Relaxed structures: I41/a SrMoO4(001) on I-4 ZnAl2Se4(100)

2 cells of SrMoO4(001) on 1 of ZnAl2Se4(100), with [100] along [010]; the film is strained by +2.8% and +0.6% in the plane and −1.3% along its normal. The learned potential PET-MAD placed the film on the substrate, for up to three pairs of terminations. DFT then relaxed up to 6 Å on each side of the interface, with the rest of the substrate held and the rest of the film rigid, and the same atoms of each slab alone.

The interface (14 Al, 14 Mo, 56 O, 28 Se, 14 Sr and 7 Zn atoms), relaxed in r2SCAN+rVV10:
133
Lattice="5.5429 0 0 0 10.8518 0 0 0 56" pbc="T T F"
Se 1.463 1.282 7.436
Se 4.113 4.137 7.547
Al 2.74 2.65 8.779
Zn 0.349 0.457 9.268
Al 5.171 4.981 9.368
Se 4.135 6.881 10.324
Se 1.417 3.954 10.442
Se 1.454 9.416 10.378
Se 4.095 1.47 10.475
Zn 2.758 5.45 11.825
Al 0.011 8.152 11.806
Al 2.786 10.835 11.793
Se 1.373 1.414 13.123
Se 4.231 3.991 13.175
Se 4.083 9.417 13.21
Se 1.403 6.86 13.266
Zn 0 0 14.578
Al 2.771 2.713 14.578
Al 0 5.426 14.578
Se 4.14 6.86 15.89
Se 1.46 9.417 15.946
Se 4.175 1.435 16.038
Se 1.312 3.991 15.982
Al 2.771 0 17.35
Zn 2.771 5.426 17.35
Al 0 8.139 17.35
Se 1.368 1.435 18.662
Se 4.231 3.991 18.718
Se 1.403 6.86 18.809
Se 4.083 9.417 18.753
Zn 0 0 20.121
Al 2.771 2.713 20.121
Al 0 5.426 20.121
Se 4.134 6.875 21.405
Se 1.317 4.008 21.532
Se 1.456 9.413 21.467
Se 4.173 1.418 21.58
Zn 2.794 5.468 22.872
Al 5.529 8.153 22.866
Al 2.754 10.832 22.893
Se 1.444 1.479 24.206
Se 4.135 3.961 24.259
Se 4.071 9.385 24.3
Se 1.41 6.916 24.363
Al 0.352 5.04 25.319
Zn 5.243 0.375 25.394
Al 2.806 2.64 25.918
Se 1.448 4.166 27.097
Se 4.053 1.183 27.19
O 1.153 7.332 29.09
O 4.326 8.965 29.092
O 1.167 1.92 29.212
O 4.386 3.685 29.202
Sr 2.761 0.046 30.085
Sr 2.744 5.472 30.111
Mo 5.521 8.166 30.091
Mo 5.525 2.776 30.181
O 4.67 6.88 31.025
O 0.829 9.479 30.988
O 4.631 1.491 31.071
O 0.876 4.03 31.111
O 1.95 1.476 32.03
O 3.56 4.029 32.027
O 1.952 6.923 32.005
O 3.547 9.45 32.003
Sr 5.524 0.041 32.971
Mo 2.752 2.755 32.979
Sr 5.522 5.475 32.988
Mo 2.752 8.186 32.971
O 1.481 8.945 33.948
O 4.018 1.996 33.964
O 1.495 3.515 33.972
O 4.019 7.427 33.955
O 1.461 0.787 34.936
O 4.045 4.728 34.936
O 1.461 6.213 34.936
O 4.045 10.154 34.936
Mo 2.752 0.044 35.909
Sr 5.523 2.757 35.916
Mo 2.752 5.469 35.909
Sr 5.523 8.183 35.916
O 3.522 1.303 36.896
O 1.984 4.207 36.893
O 3.522 6.729 36.896
O 1.984 9.633 36.893
O 0.751 1.304 37.871
O 4.754 4.208 37.871
O 0.751 6.73 37.871
O 4.754 9.634 37.871
Mo 5.523 0.044 38.857
Sr 2.753 2.757 38.85
Mo 5.523 5.47 38.857
Sr 2.753 8.183 38.85
O 4.232 0.787 39.831
O 1.27 4.725 39.831
O 4.232 6.213 39.831
O 1.27 10.151 39.831
O 1.274 2.015 40.807
O 4.233 3.5 40.807
O 1.274 7.441 40.807
O 4.233 8.926 40.807
Sr 2.752 0.044 41.787
Mo 5.524 2.756 41.78
Sr 2.752 5.47 41.787
Mo 5.524 8.182 41.78
O 4.755 1.494 42.764
O 0.75 4.016 42.767
O 4.755 6.92 42.764
O 0.75 9.442 42.767
O 1.983 1.501 43.753
O 3.52 4.013 43.755
O 1.983 6.927 43.753
O 3.52 9.438 43.755
Sr 5.522 0.044 44.73
Mo 2.75 2.757 44.742
Sr 5.522 5.47 44.73
Mo 2.75 8.183 44.742
O 4.034 1.954 45.685
O 1.467 3.559 45.688
O 4.034 7.38 45.685
O 1.467 8.985 45.688
O 1.449 0.907 46.673
O 4.057 4.606 46.682
O 1.449 6.333 46.673
O 4.057 10.032 46.682
Mo 2.75 0.045 47.581
Sr 5.522 2.756 47.594
Mo 2.75 5.471 47.581
Sr 5.522 8.182 47.594
O 3.602 1.217 48.565
O 1.894 4.301 48.564
O 3.602 6.643 48.565
O 1.894 9.727 48.564

The strained slab of I41/a SrMoO4(001) alone (14 Mo, 56 O and 14 Sr atoms), relaxed in r2SCAN+rVV10:
84
Lattice="5.5429 0 0 0 10.8518 0 0 0 33.6" pbc="T T F"
O 1.158 1.915 7.089
O 4.346 3.592 7.089
O 1.158 7.341 7.089
O 4.346 9.018 7.089
Sr 2.753 0.041 8.059
Mo 5.524 2.754 8.077
Sr 2.753 5.467 8.059
Mo 5.524 8.18 8.077
O 4.656 1.462 8.991
O 0.85 4.046 8.989
O 4.656 6.888 8.991
O 0.85 9.472 8.989
O 1.954 1.483 9.968
O 3.552 4.025 9.969
O 1.954 6.909 9.968
O 3.552 9.451 9.969
Sr 5.525 0.04 10.93
Mo 2.754 2.753 10.929
Sr 5.525 5.466 10.93
Mo 2.754 8.179 10.929
O 4.021 1.995 11.911
O 1.487 3.51 11.911
O 4.021 7.421 11.911
O 1.487 8.936 11.911
O 1.462 0.781 12.892
O 4.046 4.723 12.893
O 1.462 6.207 12.892
O 4.046 10.149 12.893
Mo 2.754 0.038 13.865
Sr 5.524 2.751 13.872
Mo 2.754 5.464 13.865
Sr 5.524 8.177 13.872
O 1.985 4.201 14.85
O 1.985 9.627 14.85
O 3.523 1.298 14.853
O 3.523 6.723 14.853
O 0.752 1.298 15.827
O 4.755 4.203 15.828
O 0.752 6.724 15.827
O 4.755 9.629 15.828
Mo 5.524 0.038 16.813
Sr 2.754 2.752 16.806
Mo 5.524 5.464 16.813
Sr 2.754 8.178 16.806
O 4.233 0.781 17.787
O 1.272 4.72 17.787
O 4.233 6.207 17.787
O 1.272 10.146 17.787
O 1.275 2.01 18.764
O 4.234 3.494 18.763
O 1.275 7.436 18.764
O 4.234 8.92 18.763
Sr 2.753 0.038 19.743
Mo 5.525 2.751 19.736
Sr 2.753 5.464 19.743
Mo 5.525 8.177 19.736
O 4.756 1.488 20.721
O 0.751 4.01 20.724
O 4.756 6.914 20.721
O 0.751 9.436 20.724
O 1.984 1.496 21.71
O 3.521 4.007 21.712
O 1.984 6.922 21.71
O 3.521 9.433 21.712
Sr 5.523 0.038 22.686
Mo 2.752 2.751 22.699
Sr 5.523 5.464 22.686
Mo 2.752 8.177 22.699
O 4.035 1.949 23.642
O 1.468 3.553 23.644
O 4.035 7.375 23.642
O 1.468 8.979 23.644
O 1.45 0.902 24.629
O 4.058 4.601 24.639
O 1.45 6.328 24.629
O 4.058 10.027 24.639
Mo 2.752 0.039 25.537
Mo 2.752 5.465 25.537
Sr 5.523 2.75 25.55
Sr 5.523 8.176 25.55
O 3.603 1.211 26.521
O 1.895 4.295 26.52
O 3.603 6.637 26.521
O 1.895 9.721 26.52
